Relaxed structures: amorphous Al75Hf15Sr10 oxide

A learned potential made each cell by melting and quenching, and DFT then relaxed it at 0 K.

A cell of the glass, with its volume free (Al30Hf6O61Sr4), relaxed in r2SCAN+rVV10:
101
Lattice="10.6683 0 0 0 10.6683 0 0 0 10.6683" pbc="T T T"
O 9.609 6.373 0
Al 10.047 8.089 0.011
O 0.993 8.926 0.104
Al 0.237 10.583 0.065
O 6.947 8.434 0.381
O 6.593 0.614 0.584
O 1.601 5.588 0.571
O 7.261 5.586 0.668
Al 2.726 9.033 0.681
O 5.952 3.214 0.844
Al 3.265 6.383 0.993
O 3.866 4.712 1.178
Sr 2.974 2.261 1.298
O 8.933 2.265 1.262
O 5.199 6.843 1.382
Al 8.674 6.292 1.508
Al 7.101 2.159 1.715
O 9.495 7.922 1.775
O 2.442 10.441 1.773
O 10.393 0.09 1.992
O 0.832 3.145 2.012
Al 0.798 4.878 1.991
O 2.803 7.816 2.049
Hf 5.678 4.913 2.072
Al 6.459 8.077 2.105
O 9.707 5.041 2.194
Al 10.423 1.843 2.594
Al 9.421 9.374 2.74
O 5.198 9.105 2.822
O 7.188 3.764 2.881
O 7.652 9.578 2.879
O 6.167 1.388 3.005
O 7.357 6.675 2.955
Al 8.815 4.038 3.33
Al 1.47 10.313 3.261
O 1.585 5.511 3.453
Al 3.676 8.43 3.462
Al 6.19 10.424 3.499
O 4.49 4.548 3.733
O 1.094 1.276 3.815
O 9.33 2.448 3.897
O 0.134 9.254 3.918
Al 3.248 5.603 4.391
O 2.854 9.763 4.358
O 3.924 7.168 4.557
O 9.271 5.188 4.667
Al 8.011 6.52 4.653
Sr 5.331 2.655 4.928
Al 0.599 5.343 4.976
O 8.635 8.094 5.007
O 5.522 10.511 5.148
Al 1.436 2.077 5.333
O 0.543 3.603 5.277
Al 10.27 8.47 5.395
Al 3.803 10.574 5.654
O 3.069 1.557 5.762
O 7.393 3.386 5.75
O 0.413 6.952 5.827
O 2.293 5.31 5.858
O 6.882 6.271 5.936
Hf 9.328 2.93 5.975
O 0.369 1.662 6.712
Sr 6.902 8.893 6.678
O 10.13 9.611 6.743
O 8.473 1.154 6.857
O 4.964 4.113 6.886
Al 1.865 6.618 7.003
Hf 6.884 4.707 7.162
O 3.916 10.102 7.331
O 9.083 4.343 7.383
Al 10.037 0.575 7.645
O 1.872 8.329 7.558
O 3.527 6.533 7.736
Al 3.906 4.866 8.025
Al 0.374 8.918 8.114
O 0.913 5.849 8.32
Sr 2.489 1.437 8.364
Al 7.654 1.491 8.399
Hf 3.744 8.446 8.507
O 7.569 6.084 8.648
O 5.678 8.025 8.558
O 6.836 2.978 8.682
Hf 9.581 5.76 8.786
O 9.88 7.859 8.809
O 0.544 10.509 8.815
O 2.7 3.903 8.894
O 6.777 10.645 8.916
O 9.236 1.511 9.165
O 5.177 5.004 9.344
Al 1.414 4.793 9.65
O 4.487 1.907 9.724
Al 5.548 3.322 9.832
O 10.462 4.054 9.805
Al 5.272 0.384 10.009
Hf 6.182 6.706 10.014
O 3.883 9.952 10.134
O 3.338 7.526 10.287
Al 9.984 2.506 10.462
O 9.27 9.776 10.534
Al 7.573 10.005 10.522
O 0.831 1.572 10.632

A cell of the glass, with its volume free (Al30Hf6O61Sr4), relaxed in r2SCAN+rVV10:
101
Lattice="10.6739 0 0 0 10.6739 0 0 0 10.6739" pbc="T T T"
O 7.033 0.947 0.036
O 2.649 8.6 0.05
Al 8.783 0.818 0.114
O 1.072 6.235 0.131
O 6.258 8.54 0.162
Sr 1.476 3.633 0.54
O 0.065 9.195 0.714
O 2.505 1.459 0.836
Al 6.342 2.512 0.751
O 7.887 3.337 0.948
O 8.606 7.783 0.889
Al 5.212 5.448 1.038
O 9.871 4.661 1.054
O 3.543 6.099 1.222
O 5.134 3.73 1.449
Hf 10.178 6.601 1.557
Al 7.009 8.044 1.662
O 4.543 9.5 1.717
O 9.218 0.281 1.772
O 6.068 6.619 2.243
O 5.927 1.489 2.317
Al 0.239 10.214 2.25
Al 8.527 4.234 2.404
Al 2.435 1.142 2.518
O 1.967 4.46 2.724
O 2.029 10.043 2.661
O 0.877 7.003 2.837
O 7.096 9.467 2.816
Al 5.597 10.503 2.758
O 0.694 1.348 2.884
O 8.828 6.003 2.93
Al 2.446 6.167 2.866
Al 3.458 9.142 3.086
Al 5.29 2.962 3.186
O 6.948 4.096 3.238
Al 8.499 10.443 3.318
O 3.484 2.187 3.462
Al 6.128 5.56 3.629
O 9.51 3.478 3.651
O 3.406 7.508 3.661
O 10.052 9.633 3.784
O 4.591 4.583 3.944
O 4.524 10.132 4.117
Hf 10.397 1.959 4.502
Hf 2.645 3.792 4.51
O 8.363 1.033 4.568
Sr 10.324 5.495 4.822
O 5.844 2.595 4.932
O 2.106 5.757 4.883
O 6.155 5.819 5.326
O 1.034 3.112 5.407
Al 2.696 7.32 5.352
O 1.679 8.719 5.538
Al 0.159 9.55 5.471
Al 5.332 4.177 5.725
O 0.146 0.551 5.943
Hf 7.523 2.373 5.99
O 6.978 8.582 6.146
O 3.699 3.781 6.3
O 9.233 3.338 6.538
Al 6.911 6.865 6.465
Sr 4.354 9.813 6.495
O 3.859 7.352 6.633
O 9.676 8.84 6.646
O 8.52 6.187 6.745
O 6.468 3.792 7.075
O 7.474 0.986 7.424
O 0.062 6.029 7.406
Hf 7.902 9.669 7.534
O 4.572 1.514 7.611
Al 9.634 7.398 7.631
Al 9.288 4.725 7.691
O 6.065 6.477 7.943
Sr 0.319 1.844 8.012
Al 3.838 3.118 7.959
Al 4.141 6.411 8.096
O 6.127 9.625 8.406
O 4.467 4.68 8.555
O 2.479 6.237 8.813
O 8.195 7.87 8.816
Al 6.284 4.501 8.855
Hf 5.909 0.929 8.962
O 2.535 2.532 9.003
O 8.114 4.448 9.005
Al 0.789 5.919 9.028
O 10.561 4.348 9.12
O 0.013 7.957 9.154
O 1.534 10.63 9.169
Al 6.366 7.364 9.479
O 4.46 7.534 9.549
O 8.952 10.243 9.477
O 5.883 2.878 9.675
O 4.296 0.054 9.916
Al 2.778 0.986 9.872
Al 1.172 9.167 10
O 9.794 2.11 10.198
Al 9.262 8.662 10.163
Al 9.13 3.76 10.335
O 6.248 5.731 10.333
Al 2.809 6.858 10.471
Al 4.472 9.087 10.638

A cell of the glass, with its volume free (Al30Hf6O61Sr4), relaxed in r2SCAN+rVV10:
101
Lattice="10.6423 0 0 0 10.6423 0 0 0 10.6423" pbc="T T T"
Al 8.764 7.844 0.044
Al 3.447 5.735 0.251
O 4.419 4.103 0.355
O 2.646 7.362 0.54
O 6.948 4.557 0.64
O 5.072 10.397 0.561
O 2.068 0.107 0.732
Al 2.792 1.724 0.738
O 9.357 5.999 0.739
O 1.52 2.912 0.792
Hf 3.313 9.149 0.907
O 9.352 3.131 1.096
O 9.596 8.854 1.311
Al 0.195 10.241 1.282
Al 8.514 4.649 1.417
O 7.411 7.615 1.367
Al 5.756 7.142 1.556
O 7.411 0.744 1.698
Al 5.535 4.265 1.665
O 2.937 5.273 1.995
Al 6.105 10.271 2.003
Sr 0.698 6.842 2.243
O 3.442 2.341 2.262
O 4.873 8.566 2.264
Al 2.1 3.705 2.437
O 10.078 0.718 2.478
O 5.407 5.782 2.632
O 1.243 9.421 2.584
O 0.483 4.464 2.665
Al 8.457 8.277 2.672
O 5.825 3.184 3.048
Hf 10.038 2.887 3.1
O 8.395 4.503 3.144
O 5.002 0.245 3.25
Al 8.384 0.434 3.216
O 7.348 9.525 3.264
Al 4.62 1.946 3.468
O 1.203 2.036 3.606
O 9.388 7.36 3.733
O 8.227 2.034 3.996
Al 7.277 3.501 4.027
Hf 3.727 5.786 3.979
Hf 0.849 0.009 4.133
O 2.643 4.084 4.24
Al 4.752 9.325 4.196
O 2.192 6.984 4.262
O 2.939 9.824 4.645
O 4.786 7.629 4.713
O 9.495 10.508 4.671
O 10.343 3.51 5.086
O 4.356 2.098 5.19
Al 1.459 3.123 5.205
Sr 9.298 5.804 5.404
Al 2.188 8.288 5.391
O 7.089 4.224 5.584
O 0.67 9.126 5.668
Al 3.591 0.535 5.784
O 1.879 1.383 5.827
O 5.109 10.181 5.752
O 4.486 5.369 5.912
Al 9.454 9.563 6.194
Al 4.837 7.089 6.408
Hf 5.434 3.502 6.606
O 7.651 9.668 6.638
O 6.593 1.864 6.657
Sr 8.967 2.235 6.655
Al 6.329 0.145 6.839
O 3.257 8.018 6.845
O 1.57 3.605 6.977
O 9.287 7.919 7.048
O 0.919 6.364 7.333
O 9.861 0.105 7.448
O 6.174 7.358 7.426
O 3.22 0.254 7.543
Al 2.287 1.981 7.516
O 3.839 2.813 7.712
Al 7.603 8.266 7.819
Al 0.141 7.749 8.007
Al 2.856 9.234 8.049
Al 1.522 4.938 8.124
O 5.936 0.109 8.522
O 1.148 9.165 8.454
O 5.665 4.255 8.584
Al 0.302 0.065 8.761
O 1.185 1.601 8.809
O 8.928 2.47 9.022
O 7.989 5.892 9.081
Al 4.142 3.532 9.326
O 0.167 4.502 9.256
O 2.892 4.962 9.284
Al 4.588 0.224 9.527
O 7.914 8.769 9.471
Al 9.617 5.701 9.647
O 10.205 7.357 9.596
O 3.662 9.322 9.561
Al 6.438 5.396 9.706
Sr 7.793 0.571 9.989
O 3.879 1.797 9.995
Hf 10.488 2.63 10.127
O 10.28 0.357 10.382
O 5.204 6.506 10.614

A cell of the glass, with its volume free (Al30Hf6O61Sr4), relaxed in r2SCAN+rVV10:
101
Lattice="10.6675 0 0 0 10.6675 0 0 0 10.6675" pbc="T T T"
O 1.469 4.039 0.1
O 9.424 4.357 0.173
Al 8.641 6.005 0.16
Al 3.09 4.715 0.333
O 7.153 8.781 0.432
O 3.741 9.661 0.365
Al 2.15 10.39 0.41
Sr 5.279 0.782 0.494
O 5.112 6.91 0.548
O 2.41 1.488 1.107
O 2.802 6.394 1.069
O 0.008 2.019 1.297
O 9.321 9.924 1.269
Al 9.497 3.27 1.622
O 8.108 6.198 1.787
O 3.869 4.283 1.855
Sr 0.556 6.326 2.018
O 7.848 3.12 2.235
O 1.43 10.143 2.218
O 7.096 0.27 2.258
Hf 4.681 6.225 2.361
Al 1.298 1.472 2.541
Hf 7.531 9.03 2.554
Al 10.305 10.032 2.668
O 5.118 1.946 2.782
O 6.119 7.617 2.928
Al 6.878 1.845 3.023
Al 3.886 3.11 3.148
O 10.009 4.183 3.055
O 5.936 5.017 3.357
Hf 7.975 4.997 3.352
O 4.156 9.226 3.351
Al 2.462 9.29 3.465
O 9.418 8.777 3.553
O 0.027 0.746 3.749
O 2.341 2.296 3.71
O 1.519 7.819 3.742
O 1.726 5.015 4.184
O 9.391 6.231 4.199
O 4.031 6.621 4.324
Al 5.259 8.244 4.43
O 6.762 9.474 4.509
O 7.039 1.942 4.721
Al 10.656 4.978 4.667
O 4.074 3.765 4.809
Al 2.237 6.59 4.881
Sr 4.888 0.577 4.977
Al 10.094 7.773 5.003
O 2.31 10.244 4.998
Al 0.658 0.237 5.35
O 7.421 4.559 5.362
Hf 5.447 5.183 5.485
Hf 2.2 3.271 5.682
O 6.335 7.256 5.696
O 0.431 6.423 5.786
O 0.119 9.33 5.849
O 0.143 3.698 5.853
O 4.485 8.932 5.974
Al 7.494 8.899 6.011
Al 7.185 2.77 6.242
O 2.47 7.418 6.429
O 8.87 7.866 6.363
Al 2.769 9.118 6.387
O 0.804 1.461 6.575
O 8.568 10.37 6.838
O 3.358 1.96 6.856
O 5.719 3.707 6.977
O 2.454 4.751 6.999
O 6.216 1.315 7.144
O 4.815 6.139 7.213
Al 5.293 7.894 7.23
Al 10.3 2.655 7.262
O 8.597 2.912 7.258
Sr 8.4 5.641 7.363
Al 9.79 9.135 7.381
Al 1.183 6.526 7.489
O 6.586 9.124 7.526
Al 4.897 2.353 7.773
Al 7.214 0.102 7.93
O 2.82 9.877 7.886
O 0.351 8.002 8.051
Al 3.581 5.398 8.203
Al 2.796 0.851 8.317
O 10.633 5.399 8.266
O 2.448 6.587 8.915
O 0.209 2.779 8.983
O 4.984 7.963 9.012
O 4.217 1.544 9.153
O 9.438 9.37 9.225
O 7.355 0.449 9.636
O 1.588 0.71 9.633
Al 0.11 4.419 9.64
O 4.016 4.443 9.566
O 7.508 6.397 9.566
Al 0.053 8.238 9.744
Al 6.317 7.547 10.131
Hf 3.366 7.83 10.288
Al 1.176 2.195 10.517
Al 8.353 9.966 10.468
O 1.458 8.769 10.61
O 10.127 6.898 10.66

A cell of the glass, with its volume free (Al30Hf6O61Sr4), relaxed in r2SCAN+rVV10:
101
Lattice="10.5188 0 0 0 10.5188 0 0 0 10.5188" pbc="T T T"
O 5.104 0.483 0.125
O 8.067 4.128 0.439
O 5.585 5.713 0.459
Al 0.896 5.893 0.517
Al 10.377 8.576 0.619
O 8.592 8.85 0.737
O 1.869 1.421 0.778
Al 5.051 9.475 0.931
O 3.452 3.765 1.045
O 3.429 8.602 1.046
Hf 3.832 1.766 1.121
O 0.407 4.136 1.136
Al 7.239 5.55 1.144
Al 0.649 2.422 1.629
Sr 7.776 1.894 1.683
O 10.451 6.972 1.779
O 0.77 9.593 1.751
O 2.18 5.887 1.852
O 7.423 6.975 2.254
Al 7.883 8.673 2.329
O 6.278 9.54 2.301
O 3.845 0.03 2.387
Sr 4.339 6.752 2.404
Al 2.406 9.43 2.47
O 10.049 1.539 2.665
O 5.309 2.194 2.66
Al 2.58 4.307 2.693
O 6.824 4.707 2.807
O 2.185 2.534 2.944
Al 10.388 10.409 3.104
Al 1.043 6.58 3.189
O 8.973 9.443 3.428
O 4.088 4.614 3.498
Al 5.538 3.719 3.576
O 2.267 7.992 3.573
Hf 5.574 0.373 3.786
Al 7.035 6.195 3.841
O 1.554 10.406 3.924
O 1.42 4.895 4.01
O 7.245 1.184 4.234
Al 2.281 1.476 4.388
O 5.574 6.974 4.351
O 0.234 7.123 4.793
O 3.916 0.978 4.935
O 8.06 6.813 5.049
O 6.154 3.838 5.218
O 9.626 4.408 5.305
Al 0.805 3.99 5.428
O 5.607 9.559 5.373
O 1.045 2.174 5.509
Hf 1.443 8.616 5.491
Al 9.508 6.119 5.607
Al 5.287 7.721 5.873
O 0.008 9.847 5.929
Sr 8.179 2.613 6.015
O 3.564 8.445 6.145
Sr 8.139 9.202 6.085
Al 4.13 10.252 6.249
O 2.313 0.014 6.747
Al 0.593 0.867 6.782
O 3.482 3.264 6.774
O 4.453 6.148 6.762
Hf 5.216 4.172 6.917
O 1.149 4.554 7.104
O 1.467 7.291 7.217
O 9.463 1.087 7.431
O 9.509 6.347 7.367
Al 3.17 7.164 7.358
O 6.219 7.813 7.377
O 4.659 0.28 7.853
O 6.191 2.598 7.867
O 6.741 5.112 8.133
Al 0.607 5.963 8.191
Al 2.975 0.678 8.353
O 1.392 1.706 8.361
Hf 2.489 3.627 8.432
O 8.024 9.437 8.499
O 8.804 3.749 8.605
Al 8.47 5.575 8.595
Al 8.856 0.384 8.93
O 4.281 4.728 8.868
Hf 5.604 6.719 8.909
O 3.675 7.565 8.964
Al 5.517 1.38 9.105
Al 7.259 3.171 9.284
O 3.672 2.065 9.36
O 1.812 5.262 9.436
O 2.302 10.1 9.523
O 7.515 1.362 9.616
O 10.011 5.585 9.698
O 7.658 6.718 9.751
Al 7.598 8.49 9.848
O 10.2 10.103 9.838
Al 0.887 0.829 9.953
Al 2.585 8.459 10.002
O 1.061 7.64 10.178
Al 9.728 3.848 10.253
O 5.887 8.413 10.292
O 5.806 2.95 10.41
O 10.136 2.117 10.483
Al 4.707 4.293 10.498

A cell of the glass, with its volume free (Al30Hf6O61Sr4), relaxed in r2SCAN+rVV10:
101
Lattice="10.8152 0 0 0 10.8152 0 0 0 10.8152" pbc="T T T"
O 9.173 4.076 0.077
O 4.703 7.67 0.12
Al 6.391 3.018 0.224
O 10.538 1.983 0.309
Hf 2.714 7.115 0.444
Al 8.909 1.221 0.731
O 7.833 10.532 0.656
Al 3.478 4.054 1.037
O 9.104 6.269 1.025
O 4.979 3.171 1.216
Al 1.034 2.75 1.267
O 7.613 2.369 1.383
O 0.967 7.079 1.527
Al 4.954 9.453 1.525
Al 9.483 4.652 1.695
O 0.387 4.345 1.858
O 3.321 8.64 1.911
O 9.452 8.875 1.861
Al 10.096 7.325 2.04
O 2.984 5.558 2.058
O 2.802 2.859 2.242
O 4.673 0.153 2.359
Al 8.077 9.839 2.361
O 6.42 8.974 2.482
O 9.047 0.789 2.587
O 0.723 1.858 2.767
Al 1.232 5.64 2.762
Hf 4.676 1.96 2.876
Al 8.079 2.317 3.177
O 8.645 4.082 3.172
O 10.4 6.286 3.505
Al 2.987 8.425 3.592
Al 10.428 1.09 3.821
O 5.036 4.256 3.785
Al 2.042 2.556 3.851
O 6.506 2.11 3.964
O 7.529 6.656 4.092
O 1.913 7.02 4.129
O 4.486 7.512 4.126
O 1.85 4.411 4.217
Hf 3.688 5.581 4.178
O 8.089 9.589 4.218
Hf 6.496 8.247 4.448
O 0.017 10.297 4.435
O 3.566 1.916 4.509
Al 8.463 5.267 4.554
O 9.162 1.964 4.755
O 2.717 9.627 4.789
Al 6.022 3.474 4.979
O 1.094 1.63 5.15
Al 0.348 6.684 5.188
Al 9.481 9.534 5.25
Al 1.532 10.73 5.346
O 7.346 4.401 5.669
O 9.693 5.585 5.842
O 10.177 8.055 5.796
O 3.917 5.669 6.111
O 5.648 9.26 6.079
Al 8.869 1.547 6.429
O 5.237 3.156 6.493
Sr 0.999 3.686 6.495
Sr 3.398 8.041 6.614
O 7.603 7.716 6.671
O 9.244 10.599 6.668
O 1.204 6.342 6.754
Al 9.149 6.993 6.863
O 1.304 10.358 7.077
O 7.491 2.178 7.17
Al 4.34 4.435 7.249
Sr 5.307 0.868 7.267
Al 7.075 3.895 7.426
O 10.294 1.897 7.555
Al 6.468 8.694 7.557
Al 10.583 0.141 7.791
O 2.936 3.872 8.036
O 5.755 4.986 8.139
Al 0.516 6.116 8.369
O 5.108 7.874 8.43
O 3.631 10.225 8.367
O 9.854 6.998 8.468
O 8.375 4.364 8.583
O 6.95 10 8.617
O 0.419 4.333 8.762
Al 1.935 9.963 8.823
Hf 9.7 2.922 9.348
O 0.246 10.263 9.308
Al 2.209 4.496 9.485
O 1.719 6.263 9.622
Al 4.357 9.075 9.615
O 8.566 1.308 9.749
O 7.45 6.958 9.727
O 6.023 1.839 9.799
Hf 5.603 6.226 9.783
O 2.55 8.722 9.937
Al 6.765 0.249 10.057
Sr 9.071 8.756 10.127
Al 8.258 5.447 10.209
O 3.785 5.249 10.457
O 6.664 4.75 10.736
O 5.29 10.099 10.699
O 2.121 3.383 10.809
